Relaxed crystal structures

AgBi5Nb4O18 (Cm), relaxed in r2SCAN+rVV10:
{"group": "Cm", "cell": {"a": 5.47, "b": 24.817, "c": 5.496, "beta": 90.53}, "sites": [["Ag", "2a", -0.0006, 0, 0.0023], ["Bi", "2a", 0.4847, 0, 0.5366], ["Bi", "4b", 0.0391, 0.3014, 0.5403], ["Bi", "4b", 0.491, 0.2998, 0.0365], ["Nb", "4b", 0.0025, 0.0849, 0.4877], ["Nb", "4b", 0.499, 0.0859, 0.9919], ["O", "2a", 0.0867, 0, 0.4438], ["O", "2a", 0.4457, 0, 0.9393], ["O", "4b", 0.0761, 0.3416, 0.9494], ["O", "4b", 0.2137, 0.0929, 0.1715], ["O", "4b", 0.2174, 0.43, 0.2564], ["O", "4b", 0.2517, 0.2499, 0.2625], ["O", "4b", 0.2707, 0.2485, 0.765], ["O", "4b", 0.2987, 0.4335, 0.7494], ["O", "4b", 0.3191, 0.085, 0.6593], ["O", "4b", 0.4478, 0.3412, 0.4835]]}
